Relaxed surfaces of TePd6O8 (Fm-3m)

Miller indices refer to the conventional cell with roughly a = 9.7 Å. A slab's termination, or an adsorbate's site, needn't be the most stable one. Unless it was free, the lattice is the bulk crystal's, which may come from another functional.

A (100) slab (24 O, 18 Pd and 3 Te atoms), relaxed in r2SCAN+rVV10 with the first 18 atoms held:
45
Lattice="6.7712 0 0 0 6.7712 0 0 0 28.6439" pbc="T T F"
Pd 3.386 0 11.928
Pd 0 3.386 11.928
Te 3.386 3.386 11.928
O 3.386 1.493 13.266
O 1.493 3.386 13.266
O 5.278 3.386 13.266
O 3.386 5.278 13.266
Pd 1.693 1.693 14.322
Pd 5.078 1.693 14.322
Pd 1.693 5.078 14.322
Pd 5.078 5.078 14.322
O 1.892 0 15.378
O 4.879 0 15.378
O 0 1.892 15.378
O 0 4.879 15.378
Te 0 0 16.716
Pd 3.386 0 16.716
Pd 0 3.386 16.716
Te 0 0 7.59
O 1.803 0 8.456
O 4.969 0 8.456
O 0 1.803 8.456
O 0 4.969 8.456
Pd 1.685 1.685 9.55
Pd 5.086 1.685 9.55
Pd 1.685 5.086 9.55
Pd 5.086 5.086 9.55
O 3.386 1.505 10.592
O 1.505 3.386 10.592
O 5.266 3.386 10.592
O 3.386 5.266 10.592
O 1.895 0 18.047
O 4.876 0 18.047
O 0 1.895 18.047
O 0 4.876 18.047
Pd 1.732 1.732 19.084
Pd 5.039 1.732 19.084
Pd 1.732 5.039 19.084
Pd 5.039 5.039 19.084
O 3.386 1.548 20.118
O 1.548 3.386 20.118
O 5.223 3.386 20.118
O 3.386 5.223 20.118
Pd 3.386 0 21.217
Pd 0 3.386 21.217

A (100) slab (24 O, 18 Pd and 3 Te atoms), relaxed in r2SCAN+rVV10 with the first 15 atoms held:
45
Lattice="6.7712 0 0 0 6.7712 0 0 0 27.3057" pbc="T T F"
Pd 3.386 0 11.928
Pd 0 3.386 11.928
Te 3.386 3.386 11.928
O 3.386 1.493 13.266
O 1.493 3.386 13.266
O 5.278 3.386 13.266
O 3.386 5.278 13.266
Pd 1.693 1.693 14.322
Pd 5.078 1.693 14.322
Pd 1.693 5.078 14.322
Pd 5.078 5.078 14.322
O 1.892 0 15.378
O 4.879 0 15.378
O 0 1.892 15.378
O 0 4.879 15.378
Pd 1.469 3.465 7.359
Pd 3.306 5.302 7.359
Te 0.023 6.749 7.454
O 0.014 1.797 8.332
O 4.974 6.757 8.332
O 0.007 4.951 8.383
O 1.821 6.764 8.383
Pd 1.71 1.688 9.505
Pd 5.076 1.695 9.469
Pd 5.083 5.061 9.505
Pd 1.676 5.095 9.584
O 3.401 1.486 10.565
O 1.501 3.377 10.608
O 5.286 3.37 10.565
O 3.394 5.271 10.608
Pd 3.386 0 16.681
Pd 0 3.386 16.681
Te 0 0 16.903
O 1.857 0 18.017
O 4.914 0 18.018
O 0 1.857 18.018
O 0 4.914 18.017
Pd 1.788 1.787 19.082
Pd 4.984 1.787 19.082
Pd 1.788 4.983 19.082
Pd 4.984 4.983 19.082
O 3.386 1.362 19.954
O 1.363 3.385 19.954
O 5.409 3.385 19.954
O 3.386 5.408 19.954

A (111) slab (16 O, 12 Pd and 2 Te atoms), relaxed in r2SCAN+rVV10 with the first 15 atoms held:
30
Lattice="6.7712 0 0 -3.3856 5.864 0 0 0 23.7921" pbc="T T F"
O -1.493 3.047 9.578
O 1.493 3.047 9.578
O 0 5.633 9.578
Pd 0 1.955 10.351
Te 3.386 1.955 10.351
Pd -1.693 4.887 10.351
Pd 1.693 4.887 10.351
O 1.493 0.862 11.123
O 5.278 0.862 11.123
O 3.386 4.14 11.123
O 3.386 1.955 12.669
Pd 1.693 0.977 13.115
Pd 5.078 0.977 13.115
Pd 3.386 3.909 13.115
O 0 0 13.562
O 0 3.909 7.033
Pd -1.65 2.957 7.531
Pd 1.65 2.957 7.531
Pd 0 5.815 7.531
O 3.386 1.955 7.869
O 1.877 1.083 15.065
O 4.895 1.083 15.065
O 3.386 3.697 15.065
Pd -1.656 2.953 15.773
Pd 1.656 2.953 15.773
Pd 0 5.821 15.773
Te 0 0 15.908
O 0 2.157 16.494
O -1.518 4.786 16.494
O 1.518 4.786 16.494

A (110) slab (32 O, 24 Pd and 4 Te atoms), relaxed in r2SCAN+rVV10 with the first 23 atoms held:
60
Lattice="6.7712 0 0 0 9.5759 0 0 0 27.8224" pbc="T T F"
O 3.386 3.45 12.019
O 3.386 6.126 12.019
Pd 1.693 2.394 12.218
Pd 5.078 2.394 12.218
Pd 1.693 7.182 12.218
Pd 5.078 7.182 12.218
O 0 1.338 12.418
O 0 8.238 12.418
Pd 0 0 13.911
O 1.493 3.45 13.911
O 5.278 3.45 13.911
Pd 0 4.788 13.911
Te 3.386 4.788 13.911
O 1.493 6.126 13.911
O 5.278 6.126 13.911
O 0 1.338 15.404
O 0 8.238 15.404
Pd 1.693 2.394 15.604
Pd 5.078 2.394 15.604
Pd 1.693 7.182 15.604
Pd 5.078 7.182 15.604
O 3.386 3.45 15.804
O 3.386 6.126 15.804
Pd 0 0 8.1
O 0 1.97 8.096
O 0 7.606 8.096
Pd 1.694 2.588 8.824
Pd 5.078 2.588 8.824
Pd 1.694 6.988 8.824
Pd 5.078 6.988 8.824
O 3.386 3.471 9.068
O 3.386 6.105 9.068
Pd 3.386 0 10.511
O 1.825 1.339 10.511
O 4.947 1.339 10.511
Pd 3.386 4.788 10.496
O 1.825 8.237 10.511
O 4.947 8.237 10.511
Te 0 0 10.603
Pd 3.386 0 17.239
O 1.91 1.325 17.271
O 4.861 1.325 17.271
Pd 3.386 4.788 17.298
O 1.91 8.251 17.271
O 4.861 8.251 17.271
Te 0 0 17.564
O 3.386 3.505 18.806
O 3.386 6.07 18.806
Pd 1.686 2.455 18.92
Pd 5.086 2.455 18.92
Pd 1.686 7.121 18.92
Pd 5.086 7.121 18.92
O 0 1.343 19.06
O 0 8.233 19.06
O 1.559 3.515 20.537
O 5.212 3.515 20.537
Pd 0 4.788 20.474
O 1.559 6.061 20.537
O 5.212 6.061 20.537
Te 3.386 4.788 20.651

A (311) slab (32 O, 24 Pd and 4 Te atoms), relaxed in r2SCAN+rVV10 with the first 28 atoms held:
60
Lattice="6.7712 0 0 -3.3856 11.2288 0 0 0 27.2726" pbc="T T F"
O 1.892 5.554 11.238
O 4.879 5.554 11.238
Pd 1.693 3.573 11.471
Pd 5.078 3.573 11.471
Pd 0 9.187 11.471
O 1.493 1.591 11.704
O 5.278 1.591 11.704
O 0 7.266 12.045
O 3.386 3.303 12.511
Pd 0 1.021 12.915
Te 3.386 1.021 12.915
Pd -1.693 6.635 12.915
Pd 1.693 6.635 12.915
O 0 9.967 13.318
O 3.386 6.004 13.784
O 1.493 0.45 14.125
O 5.278 0.45 14.125
Pd 3.386 4.083 14.358
Pd -1.693 9.698 14.358
Pd 1.693 9.698 14.358
O -1.493 7.716 14.591
O 1.493 7.716 14.591
O 3.386 2.162 14.932
O 3.386 9.428 15.398
Pd 1.693 1.531 15.802
Pd 5.078 1.531 15.802
Pd 0 7.146 15.802
Te 3.386 7.146 15.802
O 3.386 8.964 7.644
Te 3.386 10.953 7.565
O -1.589 10.625 8.371
O 1.589 10.625 8.371
Pd -1.697 8.619 8.694
Pd 1.697 8.619 8.694
O -1.849 6.679 8.916
O 1.849 6.679 8.916
O 0 1.029 9.104
O 0 8.365 9.685
Pd 1.677 0.479 10.049
Pd 5.094 0.479 10.049
Te 0 6.036 9.968
Pd 3.386 6.164 10.045
O 0 3.926 10.49
O 0 11.127 10.929
O 3.386 4.854 16.189
O 0 0.923 16.641
O -1.543 6.599 16.952
O 1.543 6.599 16.952
Pd 1.646 4.605 17.2
Pd 5.125 4.605 17.2
Pd 3.386 10.301 17.19
O 1.838 2.652 17.419
O 4.933 2.652 17.419
O 3.386 8.389 17.748
O 0 4.547 18.275
Pd 3.386 2.162 18.402
Pd -1.629 8.299 18.689
Pd 1.629 8.299 18.689
Pd 0 6.242 19.264
O 0 8.137 19.723
